Relaxed structures: P6/mmm TaB2(10-12) on Pmn21 Cu2ZnSiS4(110)

6 cells of TaB2(10-12) on 2 of Cu2ZnSiS4(110), with [1-210] along [001]; the film is strained by +2.8% and −1.1% in the plane and +0.0% along its normal. The learned potential PET-MAD placed the film on the substrate, for up to three pairs of terminations. DFT then relaxed up to 6 Å on each side of the interface, with the rest of the substrate held and the rest of the film rigid, and the same atoms of each slab alone.

The interface (96 B, 32 Cu, 64 S, 16 Si, 48 Ta and 16 Zn atoms), relaxed in r2SCAN+rVV10:
272
Lattice="6.0986 0 0 0 19.3693 0 0 0 43.2" pbc="T T F"
S 3.768 2.814 6.611
S 3.768 12.498 6.611
S 0.771 5.22 7.12
S 0.771 14.905 7.12
Zn 5.893 3.181 7.291
Zn 5.893 12.866 7.291
Cu 2.88 4.635 7.54
Cu 2.88 14.319 7.54
S 3.729 9.221 7.699
S 3.729 18.906 7.699
S 0.944 1.41 8.11
S 0.944 11.094 8.11
Si 3.114 1.481 8.158
Si 3.114 11.166 8.158
Cu 5.805 9.257 8.37
Cu 5.805 18.942 8.37
S 4.022 5.851 9.008
S 4.022 15.536 9.008
Si 0.067 5.767 9.056
Si 0.067 15.452 9.056
Cu 3.129 7.932 9.442
Cu 3.129 17.617 9.442
S 0.847 7.716 9.458
S 0.847 17.4 9.458
Cu 6.082 2.218 10.042
Cu 6.082 11.903 10.042
S 3.796 2.167 10.115
S 3.796 11.852 10.115
S 0.742 4.353 10.529
Zn 3.09 4.367 10.547
S 0.742 14.038 10.529
Zn 3.09 14.052 10.547
Zn 0.041 8.439 11.531
S 3.818 8.405 11.545
Zn 0.041 18.124 11.531
S 3.818 18.09 11.545
Cu 3.031 0.831 11.829
Cu 3.031 10.516 11.829
S 0.771 0.943 11.869
S 0.771 10.628 11.869
Cu 6.08 5.018 12.577
Cu 6.08 14.702 12.577
S 3.82 5.072 12.683
S 3.82 14.757 12.683
Si 3.094 7.062 13.036
Si 3.094 16.747 13.036
S 0.954 7.02 13.083
S 0.954 16.705 13.083
S 4.003 1.596 13.748
S 4.003 11.28 13.748
Si 0.045 1.554 13.795
Si 0.045 11.238 13.795
S 0.771 3.543 14.148
S 0.771 13.228 14.148
Cu 3.031 3.598 14.254
Cu 3.031 13.283 14.254
S 3.82 7.673 14.962
Cu 6.08 7.785 15.002
S 3.82 17.357 14.962
Cu 6.08 17.469 15.002
S 0.752 0.226 15.31
Zn 3.087 0.194 15.346
S 0.752 9.911 15.31
Zn 3.087 9.879 15.346
Zn 0.037 4.214 16.285
S 3.802 4.182 16.322
Zn 0.037 13.899 16.285
S 3.802 13.866 16.322
Cu 3.031 6.308 16.629
Cu 3.031 15.993 16.629
S 0.771 6.42 16.669
S 0.771 16.105 16.669
Cu 6.08 0.81 17.378
Cu 6.08 10.495 17.378
S 3.82 0.864 17.483
S 3.82 10.549 17.483
Si 3.094 2.854 17.836
Si 3.094 12.539 17.836
S 0.954 2.812 17.884
S 0.954 12.497 17.884
S 4.003 7.072 18.548
S 4.003 16.757 18.548
Si 0.045 7.031 18.596
Si 0.045 16.715 18.596
S 0.771 9.02 18.949
S 0.771 18.705 18.949
Cu 3.031 9.075 19.055
Cu 3.031 18.759 19.055
S 3.832 3.423 19.744
S 3.845 13.219 19.747
Cu 6.08 13.442 19.705
Cu 0.002 3.509 19.83
Zn 3.051 5.594 20.048
S 0.735 5.676 20.079
S 0.766 15.481 20.212
Zn 3.122 15.426 20.282
Zn 0.043 9.708 21.072
Cu 2.966 11.647 21.058
Zn 0.001 19.291 21.141
S 3.776 19.276 21.091
S 3.812 9.637 21.244
S 0.764 11.925 21.196
Cu 3.02 2.026 21.401
S 0.771 2.134 21.505
S 3.795 6.277 22.133
Cu 6.045 6.358 22.093
Cu 0.048 15.911 22.495
S 3.871 16.001 22.519
Si 3.014 8.173 22.611
S 0.874 8.327 22.718
Si 3.074 17.994 22.68
S 0.918 17.957 22.843
S 4.023 3.196 23.071
Si 0.596 12.527 23.236
Si 0.041 3.082 23.297
S 0.835 4.976 23.648
S 4.616 12.628 23.677
S 1.22 14.439 23.887
Cu 3.157 5.157 24.084
S 3.485 19.351 24.28
S 1.687 11.176 24.389
S 3.567 8.286 24.757
Zn 4.176 10.616 24.776
Cu 3.38 14.819 24.784
Cu 0.458 8.542 25.016
S 0.402 1.855 25.133
Zn 3.424 2.462 25.108
Cu 0.442 17.61 25.072
B 3.434 4.781 26.112
Ta 1.815 13.105 26.206
Ta 1.986 0.239 26.285
Ta 4.938 0.227 26.295
Ta 1.982 6.638 26.268
Ta 4.875 6.646 26.279
Ta 4.903 13.147 26.275
B 1.919 17.258 26.641
B 4.973 17.259 26.632
B 4.933 10.833 26.729
B 1.927 4.396 26.787
B 4.938 4.403 26.77
B 1.858 10.824 26.825
B 0.384 5.093 26.998
B 3.445 17.925 26.988
B 0.344 11.56 27.088
B 3.379 11.567 27.079
B 0.397 18.024 27.073
Ta 3.423 15.636 27.547
Ta 0.384 2.738 27.577
Ta 0.368 9.2 27.641
Ta 0.375 15.669 27.616
Ta 3.429 2.829 27.662
Ta 3.397 9.228 27.685
B 0.376 6.74 28.039
B 0.351 13.213 28.024
B 3.394 13.205 28.023
B 0.393 0.284 28.067
B 3.442 0.32 28.051
B 3.424 6.778 28.072
B 1.916 1.093 28.475
B 4.958 1.093 28.476
B 1.889 7.53 28.466
B 4.946 7.531 28.464
B 1.883 13.992 28.451
B 4.93 13.996 28.47
Ta 1.899 5.13 29.027
Ta 4.954 5.123 29.026
Ta 4.929 11.575 28.999
Ta 1.908 18.031 28.982
Ta 4.959 18.025 28.982
Ta 1.876 11.596 29.067
B 1.896 2.675 29.434
B 4.963 2.674 29.435
B 4.946 9.13 29.445
B 1.904 15.582 29.408
B 4.938 15.578 29.403
B 1.882 9.13 29.451
B 0.378 3.442 29.916
B 3.426 3.469 29.897
B 0.363 9.911 29.919
B 3.412 9.901 29.91
B 0.375 16.345 29.876
B 3.424 16.347 29.886
Ta 0.378 1.005 30.374
Ta 3.428 1.001 30.364
Ta 0.37 7.502 30.371
Ta 3.421 7.476 30.374
Ta 0.367 13.942 30.366
Ta 3.418 13.931 30.366
B 0.375 5.021 30.84
B 0.378 17.924 30.847
B 3.428 17.93 30.843
B 3.424 5.025 30.865
B 0.358 11.481 30.872
B 3.42 11.475 30.872
B 1.899 5.799 31.316
B 4.947 5.799 31.313
B 1.891 12.256 31.325
B 4.942 12.252 31.323
B 1.902 18.7 31.306
B 4.95 18.701 31.305
Ta 1.897 3.349 31.78
Ta 4.947 3.349 31.78
Ta 1.897 9.806 31.78
Ta 4.947 9.806 31.78
Ta 1.897 16.262 31.78
Ta 4.947 16.262 31.78
B 1.897 0.895 32.232
B 4.946 0.895 32.232
B 1.897 7.352 32.232
B 4.946 7.352 32.232
B 1.897 13.808 32.232
B 4.946 13.808 32.232
B 0.373 1.68 32.686
B 3.422 1.68 32.686
B 0.373 8.137 32.686
B 3.422 8.137 32.686
B 0.373 14.593 32.686
B 3.422 14.593 32.686
Ta 0.373 5.713 33.192
Ta 3.422 5.713 33.192
Ta 0.373 12.17 33.192
Ta 3.422 12.17 33.192
Ta 0.373 18.626 33.192
Ta 3.422 18.626 33.192
B 0.371 3.274 33.62
B 3.421 3.274 33.62
B 0.371 9.73 33.62
B 3.421 9.73 33.62
B 0.371 16.186 33.62
B 3.421 16.186 33.62
B 1.897 4.085 34.079
B 4.946 4.085 34.079
B 1.897 10.541 34.079
B 4.946 10.541 34.079
B 1.897 16.998 34.079
B 4.946 16.998 34.079
Ta 1.897 1.589 34.513
Ta 4.946 1.589 34.513
Ta 1.897 8.045 34.513
Ta 4.946 8.045 34.513
Ta 1.897 14.501 34.513
Ta 4.946 14.501 34.513
B 1.896 5.656 35.201
B 4.946 5.656 35.201
B 1.896 12.112 35.201
B 4.946 12.112 35.201
B 1.896 18.569 35.201
B 4.946 18.569 35.201
B 0.373 6.424 35.636
B 3.422 6.424 35.636
B 0.373 12.881 35.636
B 3.422 12.881 35.636
B 0.373 19.337 35.636
B 3.422 19.337 35.636
Ta 0.373 3.889 35.865
Ta 3.422 3.889 35.865
Ta 0.373 10.345 35.865
Ta 3.422 10.345 35.865
Ta 0.373 16.801 35.865
Ta 3.422 16.801 35.865
B 0.375 1.581 36.426
B 3.424 1.581 36.426
B 0.375 8.038 36.426
B 3.424 8.038 36.426
B 0.375 14.494 36.426
B 3.424 14.494 36.426
B 1.901 2.381 36.681
B 4.95 2.381 36.681
B 1.901 8.837 36.681
B 4.95 8.837 36.681
B 1.901 15.294 36.681
B 4.95 15.294 36.681

The strained slab of P6/mmm TaB2(10-12) alone (96 B and 48 Ta atoms), relaxed in r2SCAN+rVV10:
144
Lattice="6.0986 0 0 0 19.3693 0 0 0 24" pbc="T T F"
Ta 1.919 0.11 6.879
Ta 4.952 0.11 6.879
B 0.386 4.795 6.868
B 3.435 4.811 6.928
Ta 1.902 6.567 6.88
Ta 4.969 6.567 6.879
B 0.386 11.267 6.927
B 3.435 11.252 6.867
Ta 1.919 13.023 6.88
Ta 4.952 13.023 6.88
B 0.386 17.724 6.929
B 3.435 17.709 6.867
B 1.908 4.236 7.124
B 4.963 4.236 7.124
B 1.914 10.692 7.124
B 4.957 10.692 7.124
B 1.914 17.148 7.124
B 4.957 17.148 7.124
Ta 0.386 2.671 8.061
Ta 3.435 2.667 8.064
Ta 0.386 9.124 8.064
Ta 3.435 9.127 8.062
Ta 0.386 15.58 8.065
Ta 3.435 15.584 8.061
B 0.386 0.257 8.577
B 3.435 0.257 8.584
B 0.386 6.713 8.584
B 3.435 6.714 8.577
B 0.386 13.168 8.578
B 3.435 13.172 8.584
B 1.91 1.034 8.988
B 4.961 1.034 8.988
B 1.911 7.491 8.988
B 4.959 7.491 8.988
B 1.911 13.947 8.988
B 4.96 13.947 8.988
Ta 1.913 5.055 9.471
Ta 4.958 5.055 9.47
Ta 1.908 11.511 9.47
Ta 4.963 11.511 9.471
Ta 1.908 17.968 9.47
Ta 4.963 17.968 9.47
B 1.911 2.618 9.897
B 4.96 2.618 9.897
B 1.911 9.074 9.897
B 4.96 9.074 9.897
B 1.911 15.531 9.897
B 4.96 15.531 9.897
B 0.386 3.393 10.335
B 3.435 3.389 10.339
B 0.386 9.845 10.34
B 3.435 9.849 10.334
B 0.386 16.301 10.339
B 3.435 16.305 10.335
Ta 0.386 0.956 10.851
Ta 3.435 0.958 10.853
Ta 0.386 7.414 10.853
Ta 3.435 7.413 10.851
Ta 0.386 13.871 10.85
Ta 3.435 13.869 10.854
B 0.386 4.953 11.306
B 3.435 4.953 11.305
B 0.386 11.409 11.305
B 3.435 11.41 11.306
B 0.386 17.866 11.305
B 3.435 17.865 11.306
B 1.911 5.722 11.776
B 4.96 5.722 11.776
B 1.911 12.179 11.776
B 4.96 12.179 11.776
B 1.911 18.635 11.776
B 4.96 18.635 11.776
Ta 1.911 3.28 12.248
Ta 4.96 3.28 12.248
Ta 1.911 9.737 12.248
Ta 4.96 9.737 12.248
Ta 1.911 16.193 12.248
Ta 4.96 16.193 12.248
B 1.911 0.826 12.7
B 4.96 0.826 12.7
B 1.911 7.283 12.7
B 4.96 7.283 12.7
B 1.911 13.739 12.7
B 4.96 13.739 12.7
B 0.386 1.611 13.154
B 3.435 1.611 13.154
B 0.386 8.068 13.154
B 3.435 8.068 13.154
B 0.386 14.524 13.154
B 3.435 14.524 13.154
Ta 0.386 5.644 13.66
Ta 3.436 5.644 13.66
Ta 0.386 12.101 13.66
Ta 3.436 12.101 13.66
Ta 0.386 18.557 13.66
Ta 3.436 18.557 13.66
B 0.385 3.205 14.088
B 3.434 3.205 14.088
B 0.385 9.661 14.088
B 3.434 9.661 14.088
B 0.385 16.118 14.088
B 3.434 16.118 14.088
B 1.91 4.016 14.547
B 4.96 4.016 14.547
B 1.91 10.472 14.547
B 4.96 10.472 14.547
B 1.91 16.929 14.547
B 4.96 16.929 14.547
Ta 1.911 1.52 14.981
Ta 4.96 1.52 14.981
Ta 1.911 7.976 14.981
Ta 4.96 7.976 14.981
Ta 1.911 14.432 14.981
Ta 4.96 14.432 14.981
B 1.91 5.587 15.669
B 4.959 5.587 15.669
B 1.91 12.043 15.669
B 4.959 12.043 15.669
B 1.91 18.5 15.669
B 4.959 18.5 15.669
B 0.386 6.355 16.104
B 3.435 6.355 16.104
B 0.386 12.812 16.104
B 3.435 12.812 16.104
B 0.386 19.268 16.104
B 3.435 19.268 16.104
Ta 0.386 3.82 16.333
Ta 3.436 3.82 16.333
Ta 0.386 10.276 16.333
Ta 3.436 10.276 16.333
Ta 0.386 16.732 16.333
Ta 3.436 16.732 16.333
B 0.388 1.513 16.894
B 3.438 1.513 16.894
B 0.388 7.969 16.894
B 3.438 7.969 16.894
B 0.388 14.425 16.894
B 3.438 14.425 16.894
B 1.914 2.312 17.149
B 4.963 2.312 17.149
B 1.914 8.768 17.149
B 4.963 8.768 17.149
B 1.914 15.225 17.149
B 4.963 15.225 17.149

The interface (96 B, 32 Cu, 64 S, 16 Si, 48 Ta and 16 Zn atoms), relaxed in r2SCAN+rVV10:
272
Lattice="6.0986 0 0 0 19.3693 0 0 0 43.2" pbc="T T F"
S 3.768 2.814 6.604
S 3.768 12.498 6.604
S 0.771 5.22 7.113
S 0.771 14.905 7.113
Zn 5.893 3.181 7.284
Zn 5.893 12.866 7.284
Cu 2.88 4.635 7.533
Cu 2.88 14.319 7.533
S 3.729 9.221 7.692
S 3.729 18.906 7.692
S 0.944 1.41 8.103
S 0.944 11.094 8.103
Si 3.114 1.481 8.151
Si 3.114 11.166 8.151
Cu 5.805 9.257 8.363
Cu 5.805 18.942 8.363
Si 0.067 5.767 9.049
S 4.022 5.851 9.001
Si 0.067 15.452 9.049
S 4.022 15.536 9.001
Cu 3.129 7.932 9.435
Cu 3.129 17.617 9.435
S 0.847 7.716 9.451
S 0.847 17.4 9.451
Cu 6.082 2.218 10.035
Cu 6.082 11.903 10.035
S 3.796 2.167 10.108
S 3.796 11.852 10.108
S 0.742 4.353 10.523
Zn 3.09 4.367 10.54
S 0.742 14.038 10.523
Zn 3.09 14.052 10.54
Zn 0.041 8.439 11.525
S 3.818 8.405 11.538
Zn 0.041 18.124 11.525
S 3.818 18.09 11.538
Cu 3.031 0.831 11.822
Cu 3.031 10.516 11.822
S 0.771 0.943 11.862
S 0.771 10.628 11.862
Cu 6.08 5.018 12.57
Cu 6.08 14.702 12.57
S 3.82 5.072 12.676
S 3.82 14.757 12.676
Si 3.094 7.062 13.029
Si 3.094 16.747 13.029
S 0.954 7.02 13.077
S 0.954 16.705 13.077
S 4.003 1.596 13.741
S 4.003 11.28 13.741
Si 0.045 1.554 13.789
Si 0.045 11.238 13.789
S 0.771 3.543 14.141
S 0.771 13.228 14.141
Cu 3.031 3.598 14.247
Cu 3.031 13.283 14.247
S 3.82 7.673 14.955
Cu 6.08 7.785 14.995
S 3.82 17.357 14.955
Cu 6.08 17.469 14.995
S 0.752 0.226 15.303
Zn 3.087 0.194 15.34
S 0.752 9.911 15.303
Zn 3.087 9.879 15.34
Zn 0.037 4.214 16.278
S 3.802 4.182 16.315
Zn 0.037 13.899 16.278
S 3.802 13.866 16.315
Cu 3.031 6.308 16.623
Cu 3.031 15.993 16.623
S 0.771 6.42 16.663
S 0.771 16.105 16.663
Cu 6.08 0.81 17.371
Cu 6.08 10.495 17.371
S 3.82 0.864 17.477
S 3.82 10.549 17.477
Si 3.094 2.854 17.829
Si 3.094 12.539 17.829
S 0.954 2.812 17.877
S 0.954 12.497 17.877
S 4.003 7.072 18.541
S 4.003 16.757 18.541
Si 0.045 7.031 18.589
Si 0.045 16.715 18.589
S 0.771 9.02 18.942
S 0.771 18.705 18.942
Cu 3.031 9.075 19.048
Cu 3.031 18.759 19.048
S 3.843 3.446 19.736
S 3.829 13.171 19.748
Cu 6.096 3.563 19.788
Cu 6.085 13.335 19.753
Zn 3.094 5.631 20.12
S 0.757 5.687 20.091
S 0.765 15.434 20.132
Zn 3.107 15.369 20.177
Zn 6.072 9.742 21.031
S 3.742 9.736 21.089
Zn 0.072 19.354 21.114
S 3.83 19.31 21.152
Cu 3.088 2.076 21.426
S 0.832 2.203 21.423
S 0.758 11.917 21.362
Cu 3.048 11.901 21.508
Cu 6.051 6.186 22.193
S 3.779 6.266 22.247
Cu 0.034 16.064 22.246
S 3.877 15.961 22.33
Si 3.016 8.227 22.428
S 0.879 8.23 22.547
Si 3.187 17.927 22.665
S 1.04 18.03 22.803
S 4.145 3.064 23.186
Si 0.165 12.717 23.267
Si 0.192 2.911 23.355
S 4.088 12.801 23.379
S 1.007 14.558 23.632
S 0.866 4.851 23.844
S 3.823 8.908 24.295
S 0.935 11.221 24.548
S 4.06 18.586 24.519
Cu 0.141 8.677 24.591
Cu 3.19 14.585 24.639
S 0.985 1.336 24.661
Zn 3.479 1.447 24.714
Cu 2.889 4.331 24.736
Zn 3.218 11.178 24.711
Cu 6.033 17.346 24.737
B 2.925 9.324 26.161
B 2.853 15.835 26.229
B 5.92 15.883 26.217
B 2.877 2.98 26.291
B 1.268 2.156 26.43
B 5.843 3.038 26.378
B 5.902 9.391 26.399
B 4.37 15.056 26.442
B 1.312 8.598 26.515
B 4.369 2.17 26.596
B 1.349 15.073 26.599
B 4.431 8.63 26.782
Ta 4.36 17.466 27.046
Ta 1.31 4.526 27.087
Ta 1.321 11.018 27.112
Ta 1.338 17.412 27.135
Ta 4.392 4.552 27.199
Ta 4.409 10.978 27.23
B 1.338 7.035 27.446
B 1.345 13.504 27.441
B 4.394 13.489 27.433
B 1.332 0.575 27.502
B 4.384 0.582 27.47
B 4.396 7.021 27.473
B 2.869 12.741 27.845
B 2.855 19.183 27.842
B 5.905 19.175 27.838
B 2.856 6.269 27.878
B 5.922 6.263 27.857
B 5.914 12.726 27.851
Ta 5.9 15.131 28.449
Ta 2.845 2.224 28.497
Ta 5.928 2.193 28.491
Ta 2.858 8.662 28.483
Ta 2.881 15.131 28.485
Ta 5.939 8.666 28.559
B 2.847 4.708 28.92
B 5.916 4.713 28.948
B 2.863 11.156 28.912
B 2.866 17.609 28.898
B 5.903 17.605 28.882
B 5.934 11.158 28.951
B 4.389 16.812 29.349
B 1.333 3.897 29.366
B 4.384 3.893 29.376
B 1.35 10.352 29.401
B 4.39 10.364 29.405
B 1.333 16.808 29.356
Ta 1.341 6.339 29.874
Ta 4.389 6.325 29.869
Ta 1.342 12.787 29.851
Ta 4.393 12.806 29.867
Ta 1.341 19.238 29.856
Ta 4.387 19.227 29.859
B 1.335 2.325 30.343
B 4.381 2.322 30.324
B 4.385 8.778 30.339
B 1.337 15.238 30.31
B 4.395 15.238 30.325
B 1.354 8.783 30.357
B 2.862 1.523 30.779
B 5.91 1.526 30.78
B 2.867 7.988 30.789
B 5.913 7.979 30.805
B 2.865 14.447 30.779
B 5.918 14.444 30.774
Ta 2.86 3.971 31.243
Ta 2.866 16.887 31.235
Ta 5.911 16.878 31.227
Ta 5.911 3.975 31.252
Ta 2.865 10.437 31.251
Ta 5.923 10.424 31.25
B 2.864 6.423 31.725
B 5.914 6.423 31.725
B 2.864 12.879 31.725
B 5.914 12.879 31.725
B 2.864 19.336 31.725
B 5.914 19.336 31.725
B 1.34 5.65 32.188
B 4.389 5.65 32.188
B 1.34 12.106 32.188
B 4.389 12.106 32.188
B 1.34 18.563 32.188
B 4.389 18.563 32.188
Ta 1.34 1.642 32.66
Ta 4.389 1.642 32.66
Ta 1.34 8.098 32.66
Ta 4.389 8.098 32.66
Ta 1.34 14.555 32.66
Ta 4.389 14.555 32.66
B 1.339 4.088 33.13
B 4.388 4.088 33.13
B 1.339 10.544 33.13
B 4.388 10.544 33.13
B 1.339 17 33.13
B 4.388 17 33.13
B 2.864 3.3 33.574
B 5.913 3.3 33.574
B 2.864 9.756 33.574
B 5.913 9.756 33.574
B 2.864 16.213 33.574
B 5.913 16.213 33.574
Ta 2.865 5.729 34.038
Ta 5.914 5.729 34.038
Ta 2.865 12.185 34.038
Ta 5.914 12.185 34.038
Ta 2.865 18.642 34.038
Ta 5.914 18.642 34.038
B 2.863 1.718 34.503
B 5.912 1.718 34.503
B 2.863 8.174 34.503
B 5.912 8.174 34.503
B 2.863 14.631 34.503
B 5.912 14.631 34.503
B 1.339 0.923 34.926
B 4.389 0.923 34.926
B 1.339 7.379 34.926
B 4.389 7.379 34.926
B 1.339 13.836 34.926
B 4.389 13.836 34.926
Ta 1.34 3.374 35.414
Ta 4.389 3.374 35.414
Ta 1.34 9.831 35.414
Ta 4.389 9.831 35.414
Ta 1.34 16.287 35.414
Ta 4.389 16.287 35.414
B 2.863 4.963 36.333
B 5.913 4.963 36.333
B 1.338 5.623 36.343
B 4.387 5.623 36.343
B 2.863 11.419 36.333
B 5.913 11.419 36.333
B 1.338 12.079 36.343
B 4.387 12.079 36.343
B 2.863 17.875 36.333
B 5.913 17.875 36.333
B 1.338 18.536 36.343
B 4.387 18.536 36.343
Ta 2.862 0.896 36.636
Ta 5.911 0.896 36.636
Ta 2.862 7.353 36.636
Ta 5.911 7.353 36.636
Ta 2.862 13.809 36.636
Ta 5.911 13.809 36.636

The strained slab of P6/mmm TaB2(10-12) alone (96 B and 48 Ta atoms), relaxed in r2SCAN+rVV10:
144
Lattice="6.0986 0 0 0 19.3693 0 0 0 24" pbc="T T F"
B 2.869 2.98 6.815
B 5.919 2.98 6.815
B 2.869 9.437 6.815
B 5.919 9.437 6.815
B 2.869 15.893 6.815
B 5.919 15.893 6.815
B 1.345 2.191 7.089
B 4.394 2.191 7.089
B 1.345 8.647 7.089
B 4.394 8.647 7.089
B 1.345 15.104 7.089
B 4.394 15.104 7.089
Ta 1.345 4.507 7.666
Ta 4.394 4.507 7.666
Ta 1.345 10.963 7.666
Ta 4.394 10.963 7.666
Ta 1.345 17.42 7.666
Ta 4.394 17.42 7.666
B 1.345 0.587 7.93
B 4.394 0.587 7.93
B 1.345 7.043 7.93
B 4.394 7.043 7.93
B 1.345 13.5 7.93
B 4.394 13.5 7.93
B 2.869 6.277 8.352
B 5.919 6.277 8.352
B 2.869 12.733 8.352
B 5.919 12.733 8.352
B 2.869 19.19 8.352
B 5.919 19.19 8.352
Ta 2.869 2.194 9.021
Ta 5.918 2.194 9.021
Ta 2.869 8.65 9.021
Ta 5.918 8.65 9.021
Ta 2.869 15.107 9.021
Ta 5.918 15.107 9.021
B 2.869 4.702 9.428
B 5.919 4.702 9.428
B 2.869 11.159 9.428
B 5.919 11.158 9.428
B 2.869 17.615 9.428
B 5.919 17.615 9.428
B 1.345 3.893 9.882
B 4.394 3.893 9.882
B 1.345 10.349 9.882
B 4.394 10.349 9.882
B 1.345 16.806 9.882
B 4.394 16.806 9.882
Ta 1.345 6.324 10.371
Ta 4.394 6.324 10.371
Ta 1.345 12.78 10.371
Ta 4.394 12.78 10.371
Ta 1.345 19.237 10.371
Ta 4.394 19.237 10.371
B 1.345 2.322 10.848
B 4.394 2.322 10.848
B 1.345 8.778 10.848
B 4.394 8.778 10.848
B 1.345 15.235 10.848
B 4.394 15.235 10.848
B 2.869 1.525 11.298
B 5.919 1.525 11.298
B 2.869 7.982 11.298
B 5.919 7.982 11.298
B 2.869 14.438 11.298
B 5.919 14.438 11.298
Ta 2.869 3.971 11.751
Ta 5.918 3.971 11.751
Ta 2.869 10.427 11.751
Ta 5.918 10.427 11.751
Ta 2.869 16.884 11.751
Ta 5.918 16.884 11.751
B 2.869 6.421 12.233
B 5.919 6.421 12.233
B 2.869 12.878 12.233
B 5.919 12.878 12.233
B 2.869 19.334 12.233
B 5.919 19.334 12.233
B 1.345 5.648 12.696
B 4.394 5.648 12.696
B 1.345 12.105 12.696
B 4.394 12.105 12.696
B 1.345 18.561 12.696
B 4.394 18.561 12.696
Ta 1.345 1.641 13.169
Ta 4.394 1.641 13.169
Ta 1.345 8.097 13.169
Ta 4.394 8.097 13.169
Ta 1.345 14.553 13.169
Ta 4.394 14.553 13.169
B 1.344 4.086 13.638
B 4.393 4.086 13.638
B 1.344 10.543 13.638
B 4.393 10.543 13.638
B 1.344 16.999 13.638
B 4.393 16.999 13.638
B 2.869 3.298 14.082
B 5.918 3.298 14.082
B 2.869 9.755 14.082
B 5.918 9.755 14.082
B 2.869 16.211 14.082
B 5.918 16.211 14.082
Ta 2.87 5.728 14.547
Ta 5.919 5.728 14.547
Ta 2.87 12.184 14.547
Ta 5.919 12.184 14.547
Ta 2.87 18.64 14.547
Ta 5.919 18.64 14.547
B 2.868 1.716 15.011
B 5.917 1.716 15.011
B 2.868 8.173 15.011
B 5.917 8.173 15.011
B 2.868 14.629 15.011
B 5.917 14.629 15.011
B 1.344 0.921 15.435
B 4.393 0.921 15.435
B 1.344 7.378 15.435
B 4.393 7.378 15.435
B 1.344 13.834 15.435
B 4.393 13.834 15.435
Ta 1.345 3.373 15.923
Ta 4.394 3.373 15.923
Ta 1.345 9.829 15.923
Ta 4.394 9.829 15.923
Ta 1.345 16.286 15.923
Ta 4.394 16.286 15.923
B 2.868 4.961 16.841
B 5.918 4.961 16.841
B 2.868 11.418 16.841
B 5.918 11.418 16.841
B 2.868 17.874 16.841
B 5.918 17.874 16.841
B 1.342 5.621 16.851
B 4.392 5.621 16.851
B 1.342 12.078 16.851
B 4.392 12.078 16.851
B 1.342 18.534 16.851
B 4.392 18.534 16.851
Ta 2.867 0.895 17.144
Ta 5.916 0.895 17.144
Ta 2.867 7.351 17.144
Ta 5.916 7.351 17.144
Ta 2.867 13.808 17.144
Ta 5.916 13.808 17.144
